Relaxed surfaces of NbS2 (P63/mmc)

Miller indices refer to the conventional cell with roughly a = 3.4 Å, c = 12.6 Å. A slab's termination, or an adsorbate's site, needn't be the most stable one. Unless it was free, the lattice is the bulk crystal's, which may come from another functional.

A (0001) slab (8 Nb and 16 S atoms), relaxed in RPBE:
24
Lattice="3.3366 0 0 0 11.5831 0 0 0 23.9888" pbc="T T F"
S 0 1.954 6.428
S 1.668 4.85 6.434
S 0 7.746 6.428
S 1.668 10.642 6.434
Nb 0 0.03 8.007
Nb 1.668 2.92 8.007
Nb 0 5.821 8.007
Nb 1.668 8.712 8.007
S 0 1.954 9.586
S 1.668 4.85 9.581
S 0 7.746 9.586
S 1.668 10.642 9.581
S 1.668 0.941 14.403
S 0 3.837 14.408
S 1.668 6.733 14.403
S 0 9.629 14.408
Nb 1.668 2.866 15.981
Nb 0 5.767 15.982
Nb 1.668 8.657 15.981
Nb 0 11.559 15.982
S 1.668 0.941 17.561
S 0 3.837 17.555
S 1.668 6.733 17.561
S 0 9.629 17.555

A (0001) slab with C added as an adsorbate (1 C, 16 Nb and 32 S atoms), relaxed in RPBE with the first 24 atoms held:
49
Lattice="6.6732 0 0 0 11.5831 0 0 0 23.9888" pbc="T T F"
S 0 1.954 5.178
S 3.337 1.954 5.178
S 1.668 4.85 5.184
S 5.005 4.85 5.184
S 0 7.746 5.178
S 3.337 7.746 5.178
S 1.668 10.642 5.184
S 5.005 10.642 5.184
Nb 0 0.03 6.757
Nb 3.337 0.03 6.757
Nb 1.668 2.92 6.757
Nb 5.005 2.92 6.757
Nb 0 5.821 6.757
Nb 3.337 5.821 6.757
Nb 1.668 8.712 6.757
Nb 5.005 8.712 6.757
S 0 1.954 8.336
S 3.337 1.954 8.336
S 1.668 4.85 8.331
S 5.005 4.85 8.331
S 0 7.746 8.336
S 3.337 7.746 8.336
S 1.668 10.642 8.331
S 5.005 10.642 8.331
S 3.319 3.903 13.011
S 1.646 1.004 13.101
S 4.993 1.004 13.101
S 6.656 3.902 13.101
S 1.647 6.838 13.068
S 4.991 6.838 13.068
S 3.319 9.744 13.101
S 6.656 9.72 13.053
Nb 3.319 0.077 14.624
Nb 1.721 2.965 14.623
Nb 4.917 2.965 14.623
Nb 3.319 5.818 14.616
Nb 6.656 5.861 14.596
Nb 6.656 11.56 14.649
Nb 1.617 8.785 14.665
Nb 5.022 8.784 14.665
C 6.656 1.988 16.008
S 3.319 3.912 16.222
S 1.649 6.791 16.191
S 4.99 6.791 16.191
S 3.319 9.779 16.224
S 6.656 9.714 16.27
S 1.534 1.084 16.449
S 5.105 1.084 16.449
S 6.656 3.77 16.437

A (0001) slab (16 Nb and 32 S atoms), relaxed in RPBE with the first 24 atoms held:
48
Lattice="6.6732 0 0 0 11.5831 0 0 0 23.9888" pbc="T T F"
S 0 1.954 5.178
S 3.337 1.954 5.178
S 1.668 4.85 5.184
S 5.005 4.85 5.184
S 0 7.746 5.178
S 3.337 7.746 5.178
S 1.668 10.642 5.184
S 5.005 10.642 5.184
Nb 0 0.03 6.757
Nb 3.337 0.03 6.757
Nb 1.668 2.92 6.757
Nb 5.005 2.92 6.757
Nb 0 5.821 6.757
Nb 3.337 5.821 6.757
Nb 1.668 8.712 6.757
Nb 5.005 8.712 6.757
S 0 1.954 8.336
S 3.337 1.954 8.336
S 1.668 4.85 8.331
S 5.005 4.85 8.331
S 0 7.746 8.336
S 3.337 7.746 8.336
S 1.668 10.642 8.331
S 5.005 10.642 8.331
S 1.649 0.98 13.159
S 4.986 0.98 13.159
S 3.317 3.876 13.162
S 6.654 3.876 13.163
S 1.65 6.773 13.158
S 4.985 6.773 13.158
S 3.317 9.667 13.167
S 6.654 9.667 13.164
Nb 3.317 0.014 14.739
Nb 6.654 0.011 14.738
Nb 1.65 2.905 14.736
Nb 4.985 2.905 14.736
Nb 3.317 5.803 14.736
Nb 6.654 5.807 14.736
Nb 1.647 8.694 14.738
Nb 4.988 8.694 14.738
S 1.649 0.981 16.316
S 4.986 0.981 16.316
S 3.317 3.875 16.312
S 6.654 3.876 16.309
S 1.65 6.771 16.316
S 4.985 6.771 16.316
S 3.317 9.667 16.311
S 6.654 9.667 16.314

A (0001) slab with H added as an adsorbate (1 H, 16 Nb and 32 S atoms), relaxed in RPBE with the first 24 atoms held:
49
Lattice="6.6732 0 0 0 11.5831 0 0 0 23.9888" pbc="T T F"
S 0 1.954 5.178
S 3.337 1.954 5.178
S 1.668 4.85 5.184
S 5.005 4.85 5.184
S 0 7.746 5.178
S 3.337 7.746 5.178
S 1.668 10.642 5.184
S 5.005 10.642 5.184
Nb 0 0.03 6.757
Nb 3.337 0.03 6.757
Nb 1.668 2.92 6.757
Nb 5.005 2.92 6.757
Nb 0 5.821 6.757
Nb 3.337 5.821 6.757
Nb 1.668 8.712 6.757
Nb 5.005 8.712 6.757
S 0 1.954 8.336
S 3.337 1.954 8.336
S 1.668 4.85 8.331
S 5.005 4.85 8.331
S 0 7.746 8.336
S 3.337 7.746 8.336
S 1.668 10.642 8.331
S 5.005 10.642 8.331
S 1.682 0.954 13.129
S 4.985 0.954 13.129
S 6.67 3.849 13.135
S 1.66 6.706 13.13
S 5.008 6.706 13.13
S 3.333 9.638 13.123
S 3.334 3.832 13.187
S 6.671 9.632 13.298
Nb 6.67 0.106 14.713
Nb 1.621 2.86 14.726
Nb 5.046 2.86 14.726
Nb 3.334 5.809 14.729
Nb 6.67 5.759 14.72
Nb 1.774 8.576 14.719
Nb 4.894 8.576 14.718
Nb 3.334 11.554 14.707
S 6.67 9.625 16.169
S 1.684 0.945 16.311
S 4.984 0.945 16.311
S 3.334 3.833 16.269
S 6.67 3.855 16.317
S 1.66 6.709 16.324
S 5.007 6.71 16.323
S 3.334 9.634 16.318
H 6.666 9.623 17.532

A (0001) slab with H added as an adsorbate (1 H, 16 Nb and 32 S atoms, net moment 1.1 μB), relaxed in RPBE with the first 24 atoms held:
49
Lattice="6.6732 0 0 0 11.5831 0 0 0 23.9888" pbc="T T F"
S 0 1.954 5.178
S 3.337 1.954 5.178
S 1.668 4.85 5.184
S 5.005 4.85 5.184
S 0 7.746 5.178
S 3.337 7.746 5.178
S 1.668 10.642 5.184
S 5.005 10.642 5.184
Nb 0 0.03 6.757
Nb 3.337 0.03 6.757
Nb 1.668 2.92 6.757
Nb 5.005 2.92 6.757
Nb 0 5.821 6.757
Nb 3.337 5.821 6.757
Nb 1.668 8.712 6.757
Nb 5.005 8.712 6.757
S 0 1.954 8.336
S 3.337 1.954 8.336
S 1.668 4.85 8.331
S 5.005 4.85 8.331
S 0 7.746 8.336
S 3.337 7.746 8.336
S 1.668 10.642 8.331
S 5.005 10.642 8.331
S 1.701 0.898 13.14
S 4.972 0.898 13.14
S 3.337 3.807 13.182
S 0 3.869 13.153
S 1.671 6.722 13.165
S 5.002 6.722 13.165
S 0 9.623 13.179
S 3.337 9.606 13.163
Nb 0 0 14.742
H 0 1.888 14.746
Nb 1.641 2.821 14.743
Nb 5.032 2.821 14.743
Nb 3.337 5.747 14.743
Nb 0 5.768 14.742
Nb 1.677 8.646 14.743
Nb 4.996 8.646 14.743
Nb 3.337 11.526 14.742
S 1.702 0.898 16.346
S 4.971 0.898 16.346
S 3.337 3.807 16.304
S 0 3.87 16.333
S 1.671 6.722 16.32
S 5.002 6.722 16.32
S 0 9.623 16.307
S 3.337 9.606 16.322
